Relaxed structures: I41/amd CaCrO4(110) on Pnma LaYO3(110)

2 cells of CaCrO4(110) on 1 of LaYO3(110), with [1-1-1] along [001]; the film is strained by +0.5% and −4.6% in the plane and +1.6% along its normal. The learned potential PET-MAD placed the film on the substrate, for up to three pairs of terminations. DFT then relaxed up to 6 Å on each side of the interface, with the rest of the substrate held and the rest of the film rigid, and the same atoms of each slab alone.

The interface (16 Ca, 16 Cr, 16 La, 112 O and 16 Y atoms), relaxed in r2SCAN+rVV10:
176
Lattice="5.8676 0 0 0 10.437 0 0 0 53.76" pbc="T T F"
La 0.001 0.406 6.559
O 0.98 8.805 6.882
O 3.73 0.076 6.966
O 5.114 2.582 7.245
Y 3.115 2.029 7.937
Y 0.057 7.206 7.975
O 1.216 0.8 8.487
La 2.731 9.196 8.718
O 2.197 3.803 8.825
O 4.95 5.612 9.137
O 1.75 7.033 9.199
La 0.004 3.44 9.291
O 5.052 8.65 9.307
O 4.035 1.315 9.724
Y 2.986 5.399 10.189
Y 5.862 0.146 10.354
O 1.8 9.455 10.91
O 0.74 2.078 11.262
La 0.102 7.219 11.316
O 4.045 3.841 11.483
O 1.202 5.166 11.618
La 3.013 1.761 11.805
O 3.699 6.891 11.827
O 4.741 10.002 12.143
Y 0 3.62 12.76
Y 2.934 8.839 12.76
O 1.126 7.676 13.377
O 2.17 0.339 13.699
La 2.841 5.522 13.749
O 4.741 2.061 13.931
O 1.808 3.412 14.059
La 5.774 10.388 14.241
O 5.104 5.134 14.291
O 4.06 8.234 14.613
Y 2.934 1.853 15.23
Y 0 7.071 15.23
O 1.808 5.908 15.847
La 0.093 3.754 16.219
O 0.764 9.008 16.169
O 4.06 0.294 16.4
O 1.126 1.644 16.529
La 3.027 8.621 16.711
O 3.697 3.366 16.761
O 4.741 6.466 17.083
Y 0 0.085 17.7
Y 2.934 5.303 17.7
O 1.126 4.141 18.317
O 2.17 7.24 18.639
La 2.841 1.986 18.689
O 4.741 8.963 18.87
O 1.808 10.313 18.999
O 5.104 1.599 19.231
La 5.774 6.853 19.18
O 4.06 4.698 19.553
Y 0 3.536 20.17
Y 2.934 8.754 20.17
O 1.752 2.326 20.791
La 0.106 0.188 21.199
O 0.783 5.449 21.159
O 4.16 7.23 21.309
O 1.146 8.559 21.49
O 3.688 10.294 21.626
La 3.079 5.189 21.667
O 4.73 2.954 21.99
Y 2.967 1.779 22.501
Y 0.059 6.967 22.753
O 1.271 0.594 23.383
La 2.925 8.944 23.585
O 4.629 5.359 23.671
O 2.065 6.727 23.706
O 2.247 3.497 23.933
O 5.141 8.598 24.046
La 5.704 3.273 24.139
O 4.282 1.09 24.249
Y 3.002 5.292 25.102
Y 0.102 10.272 25.137
O 2.188 9.7 25.815
La 2.813 1.735 25.877
O 0.553 1.911 26.105
O 4.112 3.712 26.14
O 0.702 5.116 26.09
O 4.24 6.686 26.644
Cr 5.801 6.224 27.065
O 0.876 7.519 27.113
O 4.757 9.857 27.147
Ca 2.876 8.515 27.599
Ca 5.664 3.233 27.754
O 3.876 1.763 28.044
Cr 4.638 0.392 28.483
O 5.776 5.514 28.546
O 0.22 0.81 29.07
O 3.619 10.107 29.511
O 1.468 8.649 29.616
O 1.865 2.791 29.687
O 4.79 7.784 29.744
O 4.448 3.572 29.813
Cr 0.233 8.242 30.602
Ca 1.738 0.442 30.741
Cr 3.109 3.154 30.659
Ca 4.7 5.666 30.748
O 2.784 4.497 31.549
O 0.624 6.934 31.522
O 3.416 1.845 31.609
O 5.798 9.55 31.554
O 0.513 1.762 32.325
O 3.474 6.984 32.33
O 5.816 4.397 32.351
O 2.883 9.617 32.357
Ca 4.643 0.463 33.246
Ca 1.709 5.681 33.246
Cr 0.241 3.073 33.262
Cr 3.175 8.291 33.262
O 4.794 2.743 34.195
O 1.558 3.404 34.193
O 1.86 7.962 34.195
O 4.492 8.622 34.193
O 0.396 0.136 34.911
O 3.025 0.791 34.917
O 3.329 5.354 34.911
O 0.092 6.009 34.917
Cr 1.708 0.464 35.847
Cr 4.642 5.682 35.847
Ca 3.177 3.071 35.863
Ca 0.243 8.29 35.863
O 1.412 1.726 36.835
O 4.935 4.421 36.837
O 4.346 6.945 36.835
O 2.001 9.639 36.837
O 4.343 1.724 37.457
O 2.005 4.419 37.459
O 1.409 6.942 37.457
O 4.939 9.638 37.459
Cr 4.642 0.464 38.446
Ca 0.242 3.072 38.43
Cr 1.708 5.682 38.446
Ca 3.176 8.29 38.43
O 3.327 0.134 39.379
O 0.091 0.794 39.377
O 0.393 5.352 39.379
O 3.025 6.013 39.377
O 1.863 2.745 40.095
O 4.492 3.4 40.101
O 4.796 7.963 40.095
O 1.558 8.618 40.101
Ca 1.71 0.462 41.047
Cr 3.175 3.073 41.031
Ca 4.644 5.681 41.047
Cr 0.241 8.292 41.031
O 3.459 1.763 41.968
O 2.888 4.385 41.964
O 0.525 6.982 41.968
O 5.821 9.604 41.964
O 0.541 1.757 42.669
O 5.811 4.389 42.668
O 3.475 6.976 42.669
O 2.877 9.607 42.668
Ca 4.644 0.464 43.631
Cr 0.242 3.073 43.585
Ca 1.71 5.682 43.631
Cr 3.175 8.292 43.585
O 4.812 2.705 44.504
O 1.539 3.443 44.503
O 1.878 7.923 44.504
O 4.473 8.662 44.503
O 0.382 0.162 45.402
O 3.041 0.771 45.407
O 3.316 5.38 45.402
O 0.107 5.99 45.407
Ca 3.175 3.078 46.095
Ca 0.241 8.296 46.095
Cr 1.71 0.467 46.349
Cr 4.643 5.685 46.349
O 1.543 1.816 47.238
O 4.808 4.336 47.237
O 4.477 7.035 47.238
O 1.874 9.555 47.237

The strained slab of I41/amd CaCrO4(110) alone (16 Ca, 16 Cr and 64 O atoms), relaxed in r2SCAN+rVV10:
96
Lattice="5.8676 0 0 0 10.437 0 0 0 33.6" pbc="T T F"
O 4.46 1.828 6.75
O 1.868 4.36 6.753
O 1.526 7.046 6.751
O 4.801 9.579 6.752
Cr 4.629 0.485 7.647
Cr 1.696 5.704 7.648
Ca 0.229 3.095 7.86
Ca 3.162 8.313 7.86
O 3.297 0.169 8.581
O 0.093 0.803 8.583
O 0.362 5.388 8.581
O 3.027 6.021 8.583
O 1.864 2.728 9.448
O 4.46 3.462 9.447
O 4.798 7.946 9.447
O 1.527 8.68 9.447
Ca 1.696 0.486 10.302
Ca 4.629 5.704 10.302
Cr 3.162 3.095 10.37
Cr 0.229 8.313 10.37
O 3.455 1.778 11.285
O 2.87 4.412 11.285
O 0.522 6.996 11.285
O 5.804 9.63 11.285
O 0.511 1.784 11.983
O 5.813 4.407 11.984
O 3.445 7.002 11.983
O 2.879 9.625 11.984
Ca 4.63 0.485 12.903
Cr 0.228 3.095 12.919
Ca 1.696 5.704 12.903
Cr 3.162 8.314 12.919
O 1.545 3.426 13.849
O 4.479 8.645 13.849
O 4.781 2.766 13.851
O 1.847 7.984 13.851
O 0.383 0.158 14.568
O 3.013 0.813 14.573
O 3.317 5.377 14.568
O 0.079 6.032 14.573
Cr 1.695 0.486 15.503
Ca 3.164 3.094 15.519
Cr 4.629 5.705 15.503
Ca 0.23 8.312 15.519
O 1.4 1.749 16.491
O 4.922 4.443 16.494
O 4.333 6.967 16.491
O 1.988 9.662 16.494
O 4.33 1.746 17.113
O 1.992 4.442 17.116
O 1.396 6.965 17.113
O 4.926 9.66 17.116
Cr 4.629 0.486 18.103
Ca 0.229 3.094 18.087
Cr 1.695 5.705 18.103
Ca 3.163 8.313 18.087
O 3.314 0.156 19.035
O 0.078 0.817 19.033
O 0.38 5.375 19.035
O 3.012 6.035 19.033
O 1.85 2.767 19.752
O 4.479 3.422 19.757
O 4.784 7.986 19.752
O 1.546 8.641 19.757
Ca 1.697 0.485 20.703
Cr 3.162 3.096 20.687
Ca 4.631 5.703 20.703
Cr 0.228 8.314 20.687
O 3.446 1.786 21.624
O 2.875 4.408 21.62
O 0.512 7.005 21.624
O 5.809 9.626 21.62
O 0.528 1.78 22.325
O 5.798 4.412 22.324
O 3.462 6.998 22.325
O 2.864 9.63 22.324
Cr 0.229 3.096 23.241
Cr 3.163 8.314 23.241
Ca 4.631 0.486 23.288
Ca 1.697 5.704 23.288
O 4.799 2.727 24.16
O 1.526 3.466 24.16
O 1.866 7.946 24.16
O 4.46 8.684 24.16
O 0.369 0.184 25.059
O 3.028 0.794 25.063
O 3.303 5.403 25.059
O 0.094 6.012 25.063
Ca 3.162 3.1 25.752
Ca 0.228 8.319 25.752
Cr 1.697 0.489 26.006
Cr 4.63 5.708 26.006
O 1.531 1.839 26.894
O 4.795 4.359 26.894
O 4.464 7.057 26.894
O 1.861 9.577 26.894
